Relaxed surfaces of CeTh2C6 (C2/c)

Miller indices refer to the conventional cell with roughly a = 6.7 Å, b = 4.3 Å, c = 20.6 Å, beta = 103.9°. A slab's termination, or an adsorbate's site, needn't be the most stable one. Unless it was free, the lattice is the bulk crystal's, which may come from another functional.

A (113) slab (48 C, 8 Ce and 16 Th atoms, net moment 5.4 μB), relaxed in r2SCAN:
72
Lattice="3.9566 0 0 1.2573 23.8254 0 0 0 25.8327" pbc="T T F"
C 1.749 10.892 7.853
C 2.642 3.53 8.248
Th 0.482 5.224 8.229
C 2.588 6.842 8.273
C 3.967 22.585 8.303
Th 1.893 20.915 8.388
C 1.576 7.657 8.48
Ce 3.462 12.926 8.486
C 1.606 14.506 8.487
C 3.772 19.295 8.517
C 2.991 23.408 8.465
C 1.667 2.777 8.601
Th 3.654 9.197 8.739
C 4.586 15.333 8.694
C 4.76 18.487 8.779
Ce 3.831 1.171 8.894
Th 2.693 16.909 9.025
C 1.505 11.107 9.114
C 4.048 5.111 10.547
C 2.002 20.969 10.697
C 3.212 13.021 10.833
Th 1.923 7.014 11.213
C 4.063 8.646 11.302
Th 3.807 22.83 11.344
C 0.781 0.698 11.433
C 3.813 1.64 11.45
Ce 2.024 3.289 11.421
C 3.103 9.567 11.412
Ce 0.991 14.905 11.535
Th 1.288 11.188 11.589
C 3.158 16.529 11.58
C 2.211 17.469 11.585
Th 4.359 19.103 11.583
C 3.899 5.166 11.868
C 2.099 20.993 12.047
C 3.05 13.091 12.14
C 1.757 7.115 13.635
C 3.965 23.037 13.728
C 0.908 15.04 13.907
Th 0.448 1.102 14.193
C 2.595 2.737 14.191
C 1.649 3.676 14.196
Ce 3.815 5.3 14.24
Th 3.519 9.017 14.187
C 0.993 18.566 14.326
C 4.026 19.507 14.342
C 1.704 10.639 14.363
Ce 2.782 16.917 14.355
Th 2.257 21.201 14.431
C 0.744 11.56 14.473
Th 2.884 13.192 14.563
C 1.594 7.184 14.942
C 4.062 23.061 15.079
C 4.715 15.095 15.229
C 3.302 9.098 16.662
Th 2.114 3.296 16.75
Ce 4.932 19.034 16.881
C 4.003 1.718 16.997
Th 1.152 11.009 17.037
C 4.177 4.873 17.082
C 3.14 17.428 17.175
C 1.035 0.911 17.258
C 3.2 5.699 17.288
Ce 1.345 7.28 17.29
C 3.231 12.548 17.296
C 3.073 20.623 17.311
Th 4.171 23.116 17.388
C 2.219 13.363 17.503
Th 4.325 14.981 17.547
C 2.165 16.676 17.528
C 2.097 21.446 17.472
C 3.057 9.314 17.923

A (10-3) slab (48 C, 8 Ce and 16 Th atoms, net moment 3.2 μB), relaxed in r2SCAN:
72
Lattice="4.2569 0 0 0 24.785 0 0 0 23.6058" pbc="T T F"
C 1.542 0.638 7.781
C 0.513 1.449 7.817
C 0.567 4.717 7.762
C 1.572 5.52 7.81
C 1.569 8.933 7.75
C 0.567 9.75 7.804
C 0.586 13.03 7.781
C 1.615 13.842 7.817
C 1.561 17.109 7.762
C 0.557 17.912 7.81
C 0.56 21.326 7.75
C 1.561 22.142 7.804
Th 2.906 3.081 8
Ce 3.459 7.237 7.967
Th 2.96 11.422 7.989
Th 3.479 15.474 8
Ce 2.926 19.63 7.967
Th 3.425 23.815 7.989
C 3.683 6.841 10.441
C 2.71 10.982 10.436
C 2.702 19.234 10.441
C 3.675 23.375 10.436
C 2.673 2.745 10.457
C 3.697 3.613 10.459
C 2.672 7.702 10.459
C 3.735 11.858 10.467
C 3.712 15.138 10.457
C 2.689 16.005 10.459
C 3.713 20.095 10.459
C 2.651 24.25 10.467
Th 0.886 1.1 10.562
Ce 1.198 5.195 10.596
Th 0.897 9.345 10.554
Th 1.243 13.493 10.562
Ce 0.931 17.588 10.596
Th 1.231 21.737 10.554
Ce 3.326 3.143 13.009
Th 3.014 7.238 13.044
Ce 3.059 15.535 13.009
Th 3.371 19.63 13.044
C 0.544 0.636 13.147
C 1.568 4.725 13.146
C 0.544 5.593 13.149
C 0.522 8.873 13.139
Th 3.36 11.386 13.052
C 1.584 13.028 13.147
C 0.56 17.118 13.146
C 1.584 17.985 13.149
C 1.606 21.265 13.139
Th 3.025 23.778 13.052
C 1.555 1.497 13.165
C 1.547 9.749 13.17
C 0.574 13.889 13.165
C 0.582 22.141 13.17
Ce 1.331 1.101 15.639
Th 0.778 5.257 15.606
Th 1.297 9.308 15.617
Ce 0.798 13.493 15.639
Th 1.351 17.649 15.606
Th 0.832 21.701 15.617
C 3.7 2.819 15.795
C 2.696 3.622 15.844
C 2.642 6.889 15.789
C 3.671 7.7 15.824
C 3.689 10.981 15.802
C 2.685 15.211 15.795
C 3.69 16.014 15.844
C 3.744 19.281 15.789
C 2.715 20.093 15.824
C 2.696 23.373 15.802
C 2.688 11.797 15.855
C 3.697 24.19 15.855

A (20-7) slab (60 C, 10 Ce and 20 Th atoms, net moment 8.7 μB), relaxed in r2SCAN with the first 33 atoms held:
90
Lattice="4.2569 0 0 2.1285 26.9427 0 0 0 27.6614" pbc="T T F"
C 1.569 8.935 11.606
C 4.82 9.767 11.72
Th 3.006 11.413 11.87
C 4.818 13.045 12.018
C 1.568 13.897 12.13
Th 3.379 15.53 12.277
C 1.565 17.175 12.427
C 4.816 18.008 12.542
Ce 3.011 19.638 12.683
C 4.816 21.268 12.824
C 5.822 22.1 12.938
Th 3.379 23.745 13.089
C 5.824 25.378 13.236
C 4.818 26.23 13.348
Th 0.878 0.92 13.495
C 2.692 2.565 13.646
C 3.698 3.397 13.76
Ce 1.246 5.027 13.901
C 3.698 6.657 14.042
C 2.692 7.489 14.157
Th 0.878 9.135 14.307
C 2.689 10.768 14.454
C 3.696 11.62 14.566
Th 1.251 13.252 14.714
C 3.694 14.898 14.864
C 2.687 15.73 14.978
Ce 5.14 17.36 15.119
C 2.687 18.99 15.26
C 3.694 19.822 15.375
Th 5.508 21.468 15.525
C 3.696 23.1 15.672
C 2.689 23.952 15.785
Th 5.135 25.585 15.932
C 4.849 26.02 7.943
Ce 2.932 24.594 7.973
C 5.883 26.841 8.048
C 3.732 3.103 8.327
Th 1.364 1.441 8.373
C 2.692 3.889 8.436
C 2.724 7.12 8.683
Th 0.811 5.486 8.779
C 3.737 7.909 8.793
Ce 1.348 9.589 9.138
C 3.712 11.283 9.092
C 2.696 12.084 9.219
C 2.702 15.323 9.52
Th 5.079 13.705 9.562
C 3.741 16.125 9.623
C 3.69 19.353 9.891
Th 5.604 17.72 9.951
C 2.667 20.136 9.998
Ce 5.05 21.806 10.304
C 2.667 23.496 10.314
C 3.65 24.367 10.482
Th 5.443 26.061 10.699
C 1.548 0.767 10.815
C 0.53 1.624 10.923
Th 3.013 3.262 11.127
C 0.56 4.882 11.22
C 1.59 5.721 11.309
Ce 3.372 7.308 11.523
C 0.543 0.26 16.091
C 1.56 1.098 16.188
Ce 3.348 2.728 16.262
C 1.571 4.337 16.477
C 0.556 5.191 16.558
Th 3.032 6.844 16.689
C 4.828 8.507 16.94
C 1.6 9.35 17.128
Th 3.47 10.999 17.183
C 1.588 12.68 17.351
C 4.846 13.486 17.481
Ce 2.927 15.166 17.482
C 4.794 16.842 17.811
Th 3.469 19.27 17.848
C 1.557 17.627 17.914
C 5.86 20.857 18.175
Th 2.936 23.267 18.239
C 4.819 21.659 18.275
C 4.801 24.891 18.589
Ce 1.313 0.439 18.653
C 5.814 25.691 18.713
C 3.673 2.106 18.995
Th 0.726 4.533 19.002
C 2.651 2.879 19.104
C 2.592 6.081 19.325
C 3.642 6.869 19.429
Th 1.257 8.438 19.528
C 3.632 10.332 19.653
C 3.196 9.683 20.643

A (110) slab (36 C, 6 Ce and 12 Th atoms, net moment 6.2 μB), relaxed in r2SCAN with the first 24 atoms held:
54
Lattice="3.9566 0 0 0.2142 19.8607 0 0 0 26.157" pbc="T T F"
C 0.316 3.535 11.225
C 1.713 10.14 11.235
C 3.099 16.756 11.234
Ce 2.234 5.546 11.372
Th 3.626 12.168 11.366
Th 1.063 18.783 11.369
C 2.981 0.336 12.172
C 0.412 6.952 12.168
C 1.795 13.593 12.166
C 2.019 1.107 12.653
C 3.419 7.711 12.659
C 0.845 14.351 12.656
Th 0.195 2.52 13.456
Th 1.588 9.136 13.459
Ce 2.98 15.758 13.453
C 2.115 4.547 13.59
C 3.5 11.164 13.59
C 0.942 17.768 13.6
C 1.982 4.016 14.781
C 3.38 10.621 14.791
C 0.809 17.237 14.79
Ce 3.901 6.027 14.928
Th 1.336 12.649 14.922
Th 2.729 19.264 14.925
Ce 0.645 5.368 8.047
Th 1.981 11.922 8.032
Th 3.39 18.594 8.059
C 1.33 -0.001 8.718
C 2.725 6.595 8.747
C 4.096 13.223 8.699
C 0.31 0.726 9.208
C 1.729 7.34 9.212
C 3.087 13.928 9.193
C 0.407 4.052 9.995
Th 3.814 8.657 10.021
C 1.793 10.68 9.992
Ce 1.234 15.246 10.038
C 3.179 17.305 10.014
Th 2.41 2.019 10.059
C 3.433 14.084 15.639
C 0.663 0.821 15.652
C 2.047 7.459 15.651
C 3.637 1.552 16.102
C 1.087 8.167 16.148
C 2.457 14.805 16.082
Th 1.785 2.946 16.942
Th 3.19 9.604 16.954
Ce 0.609 16.185 16.968
C 3.797 4.957 17.238
C 1.239 11.595 17.228
C 2.634 18.224 17.204
C 3.699 4.089 18.145
C 2.526 17.335 18.089
C 1.163 10.748 18.161

A (20-7) slab (60 C, 10 Ce and 20 Th atoms, net moment 8.9 μB), relaxed in r2SCAN with the first 34 atoms held:
90
Lattice="4.2569 0 0 2.1285 26.9427 0 0 0 27.652" pbc="T T F"
C 1.569 5.675 11.579
Ce 3.374 7.305 11.72
C 1.569 8.935 11.861
C 4.82 9.767 11.976
Th 3.006 11.413 12.126
C 4.818 13.045 12.273
C 1.568 13.897 12.385
Th 3.379 15.53 12.533
C 1.565 17.175 12.683
C 4.816 18.008 12.797
Ce 3.011 19.638 12.938
C 4.816 21.268 13.079
C 5.822 22.1 13.194
Th 3.379 23.745 13.344
C 5.824 25.378 13.491
C 4.818 26.23 13.604
Th 0.878 0.92 13.751
C 2.692 2.565 13.901
C 3.698 3.397 14.016
Ce 1.246 5.027 14.157
C 3.698 6.657 14.297
C 2.692 7.489 14.412
Th 0.878 9.135 14.562
C 2.689 10.768 14.709
C 3.696 11.62 14.822
Th 1.251 13.252 14.969
C 3.694 14.898 15.119
C 2.687 15.73 15.234
Ce 5.14 17.36 15.375
C 2.687 18.99 15.516
C 3.694 19.822 15.63
Th 5.508 21.468 15.78
C 3.696 23.1 15.928
C 2.689 23.952 16.04
C 5.175 23.251 7.004
C 4.954 22.508 7.996
Ce 2.99 24.342 8.034
C 4.809 26.108 8.183
C 5.866 26.831 8.31
Th 1.345 1.508 8.629
C 3.697 3.093 8.579
C 2.659 3.892 8.696
C 2.696 7.114 8.924
Th 0.781 5.456 9.027
C 3.71 7.902 9.018
C 3.7 11.271 9.348
Ce 1.333 9.586 9.378
C 2.684 12.07 9.477
Th 5.074 13.696 9.814
C 2.702 15.303 9.775
C 3.744 16.102 9.879
Th 5.615 17.687 10.192
C 3.696 19.306 10.164
C 2.681 20.085 10.307
Ce 5.07 21.803 10.436
C 2.686 23.508 10.55
C 3.659 24.377 10.715
Th 5.476 26.052 10.947
C 1.553 0.749 11.044
C 0.526 1.597 11.171
Th 2.999 3.23 11.373
C 0.538 4.848 11.482
Th 5.127 25.57 16.141
C 0.533 0.255 16.334
C 1.548 1.096 16.44
Ce 3.346 2.727 16.524
C 1.569 4.337 16.735
C 0.554 5.186 16.81
Th 3.05 6.841 16.949
C 4.824 8.525 17.157
C 1.592 9.389 17.3
Th 3.438 11.011 17.343
C 1.576 12.652 17.624
C 4.824 13.459 17.742
Ce 2.922 15.132 17.729
C 4.795 16.825 18.071
Th 3.46 19.27 18.098
C 1.55 17.617 18.179
C 5.849 20.854 18.432
C 4.809 21.659 18.532
Th 2.924 23.27 18.486
C 4.782 24.901 18.828
Ce 1.291 0.446 18.898
C 5.792 25.703 18.953
C 3.642 2.138 19.257
Th 0.7 4.608 19.279
C 2.624 2.91 19.377
C 2.555 6.118 19.596
Th 1.275 8.301 19.616
C 3.61 6.961 19.697

A (110) slab (36 C, 6 Ce and 12 Th atoms, net moment 5.6 μB), relaxed in r2SCAN with the first 18 atoms held:
54
Lattice="3.9566 0 0 0.2142 19.8607 0 0 0 27.4795" pbc="T T F"
C 1.982 4.016 12.547
C 3.38 10.621 12.557
C 0.809 17.237 12.557
Ce 3.901 6.027 12.694
Th 1.336 12.649 12.689
Th 2.729 19.264 12.691
C 0.691 0.817 13.494
C 2.079 7.433 13.491
C 3.462 14.074 13.489
C 3.685 1.588 13.975
C 1.129 8.192 13.981
C 2.512 14.832 13.979
Th 1.861 3.001 14.779
Th 3.255 9.617 14.781
Ce 0.69 16.239 14.775
C 3.782 5.028 14.913
C 1.21 11.645 14.912
C 2.608 18.249 14.922
C 3.125 17.792 7.962
C 3.017 16.916 8.865
Th 1.08 18.895 9.245
Th 3.654 12.38 9.339
Ce 2.314 5.856 9.374
C 2.973 0.49 10.018
C 1.811 13.641 10.04
C 0.438 7.077 10.068
C 1.985 1.214 10.486
C 3.398 7.821 10.536
C 0.805 14.361 10.511
Ce 2.908 15.777 11.16
C 2.069 4.53 11.314
Th 1.527 9.142 11.332
C 3.461 11.156 11.312
Th 0.122 2.519 11.413
C 0.906 17.804 11.363
C 3.681 4.454 16.106
C 1.109 11.107 16.139
Th 0.513 19.744 16.056
C 2.512 17.745 16.16
Ce 1.667 6.447 16.294
Th 3.053 13.096 16.305
C 1.182 14.518 16.941
C 2.391 1.187 16.984
C 3.761 7.901 16.992
C 0.193 15.267 17.39
C 1.402 1.91 17.451
C 2.796 8.621 17.462
Ce 2.273 16.452 18.129
Th 3.508 3.365 18.227
Th 0.942 10.057 18.274
C 1.564 5.331 18.588
C 2.953 12.04 18.618
C 1.467 4.463 19.499
C 2.866 11.178 19.537
